Relaxed structures: Ti3Co2Ga3

One point defect at a time was put into Ti3Co2Ga3: Ga-on-Ti antisite; Co vacancy; Ga vacancy. The perfect cell has 24 atoms. Its lattice was held, and the atoms relaxed.

Ti3Co2Ga3 (P31m), relaxed in r2SCAN:
{"group": "P31m", "cell": {"a": 6.639, "c": 2.967}, "sites": [["Co", "2b", "1/3", "2/3", 0.4999], ["Ga", "3c", 0, 0.2348, 0.5001], ["Ti", "3c", 0, 0.5801, 0]]}

Ti3Co2Ga3 (P31m), relaxed in PBEsol:
{"group": "P31m", "cell": {"a": 6.595, "c": 2.96}, "sites": [["Co", "2b", "1/3", "2/3", 0.4998], ["Ga", "3c", 0, 0.2353, 0.5], ["Ti", "3c", 0, 0.5807, 0.0001]]}

A neutral Ga-on-Ti antisite in Ti3Co2Ga3 (P31m), 24-atom cell, relaxed in r2SCAN:
24
Lattice="3.3194 5.7493 -2.967 3.3194 -5.7493 -2.967 -6.6387 0 -2.967" pbc="T T T"
Ga 0.742 -1.372 -7.361
Ga -1.571 0 -7.411
Ga 0.742 1.372 -7.361
Ti 2.799 0 -5.989
Ti -1.425 -2.425 -5.919
Ti -1.425 2.425 -5.919
Co 0.002 -3.839 -4.488
Co 3.321 -1.897 -4.452
Ga 0.797 -1.363 -4.459
Ga 0.797 1.363 -4.459
Co 3.321 1.897 -4.452
Co 0.002 3.839 -4.488
Co -3.33 -1.913 -4.413
Ga -1.526 0 -4.429
Co -3.33 1.913 -4.413
Ti 1.938 -3.345 -2.974
Ti -1.365 -2.409 -2.975
Ga -3.868 0 -2.967
Ti -1.365 2.409 -2.975
Ti 1.938 3.345 -2.974
Ti 2.771 0 -2.918
Ga 0.774 -1.375 -1.524
Ga -1.514 0 -1.518
Ga 0.774 1.375 -1.524

A neutral Ga-on-Ti antisite in Ti3Co2Ga3 (P31m), 24-atom cell, relaxed in PBEsol:
24
Lattice="3.2976 5.7116 -2.9601 3.2976 -5.7116 -2.9601 -6.5952 0 -2.9601" pbc="T T T"
Ga -1.564 0 -7.399
Ga 0.738 -1.368 -7.346
Ga 0.738 1.368 -7.346
Ti 2.779 0 -5.976
Ti -1.419 -2.399 -5.905
Ti -1.419 2.399 -5.905
Co 0.005 -3.811 -4.488
Ga 0.795 -1.356 -4.45
Ga 0.795 1.356 -4.45
Co 0.005 3.811 -4.488
Co -3.308 -1.903 -4.393
Co 3.3 -1.883 -4.44
Ga -1.52 0 -4.415
Co -3.308 1.903 -4.393
Co 3.3 1.883 -4.44
Ti 1.925 -3.327 -2.967
Ti -1.343 -2.393 -2.969
Ga -3.864 0 -2.96
Ti -1.343 2.393 -2.969
Ti 1.925 3.327 -2.967
Ti 2.753 0 -2.91
Ga 0.77 -1.369 -1.518
Ga -1.509 0 -1.511
Ga 0.77 1.369 -1.518

A neutral Co vacancy in Ti3Co2Ga3 (P31m), 24-atom cell, relaxed in r2SCAN:
{"group": "R3", "cell": {"a": 11.499, "c": 8.901}, "sites": [["Co", "3a", 0, 0, 0.176], ["Co", "3a", 0, 0, 0.4893], ["Co", "9b", 0.0024, 0.3354, 0.5], ["Ga", "9b", 0.1549, 0.7456, 0.5025], ["Ga", "9b", 0.1565, 0.7449, 0.1653], ["Ga", "9b", 0.1567, 0.7465, 0.8326], ["Ti", "9b", 0.0517, 0.1854, 0.6653], ["Ti", "9b", 0.0524, 0.1868, 0.0017], ["Ti", "9b", 0.0535, 0.1961, 0.3331]]}

A neutral Co vacancy in Ti3Co2Ga3 (P31m), 24-atom cell, relaxed in PBEsol:
{"group": "R3", "cell": {"a": 11.423, "c": 8.88}, "sites": [["Co", "3a", 0, 0, 0.5096], ["Co", "3a", 0, 0, 0.8225], ["Co", "9b", 0.0024, 0.3353, 0.8333], ["Ga", "9b", 0.1551, 0.7455, 0.836], ["Ga", "9b", 0.157, 0.7466, 0.1656], ["Ga", "9b", 0.157, 0.7451, 0.4988], ["Ti", "9b", 0.0521, 0.1859, 0.999], ["Ti", "9b", 0.0528, 0.1874, 0.3347], ["Ti", "9b", 0.0541, 0.1969, 0.6664]]}

A neutral Ga vacancy in Ti3Co2Ga3 (P31m), 24-atom cell, relaxed in r2SCAN:
23
Lattice="3.3194 5.7493 -2.967 3.3194 -5.7493 -2.967 -6.6387 0 -2.967" pbc="T T T"
Ga 0.765 -1.351 -7.431
Ga 0.765 1.351 -7.431
Ga -1.563 0 -7.344
Ti 2.785 0 -5.953
Ti -1.37 -2.421 -5.933
Ti -1.37 2.421 -5.933
Co 3.34 -1.915 -4.48
Ga 0.78 -1.337 -4.457
Ga -1.57 0 -4.549
Ga 0.78 1.337 -4.457
Co 3.34 1.915 -4.48
Co -0.008 -3.823 -4.445
Co -3.307 -1.899 -4.419
Co -3.307 1.899 -4.419
Co -0.008 3.823 -4.445
Ti 1.927 -3.302 -2.963
Ti -1.396 -2.422 -2.967
Ti 2.754 0 -2.972
Ti -1.396 2.422 -2.967
Ti 1.927 3.302 -2.963
Ti -3.854 0 -2.945
Ga 0.775 -1.321 -1.463
Ga 0.775 1.321 -1.463

A neutral Ga vacancy in Ti3Co2Ga3 (P31m), 24-atom cell, relaxed in PBEsol:
23
Lattice="3.2976 5.7116 -2.9601 3.2976 -5.7116 -2.9601 -6.5952 0 -2.9601" pbc="T T T"
Ga 0.762 -1.344 -7.41
Ga 0.762 1.344 -7.41
Ga -1.556 0 -7.343
Ti -1.361 -2.401 -5.919
Ti 2.761 0 -5.937
Ti -1.361 2.401 -5.919
Co 3.319 -1.903 -4.472
Ga -1.561 0 -4.519
Co 3.319 1.903 -4.472
Co -0.005 -3.799 -4.435
Co -3.286 -1.888 -4.407
Ga 0.778 -1.332 -4.448
Ga 0.778 1.332 -4.448
Co -3.286 1.888 -4.407
Co -0.005 3.799 -4.435
Ti 1.916 -3.282 -2.954
Ti -1.382 -2.404 -2.962
Ti 2.738 0 -2.965
Ti -1.382 2.404 -2.962
Ti 1.916 3.282 -2.954
Ti -3.836 0 -2.942
Ga 0.762 -1.313 -1.462
Ga 0.762 1.313 -1.462
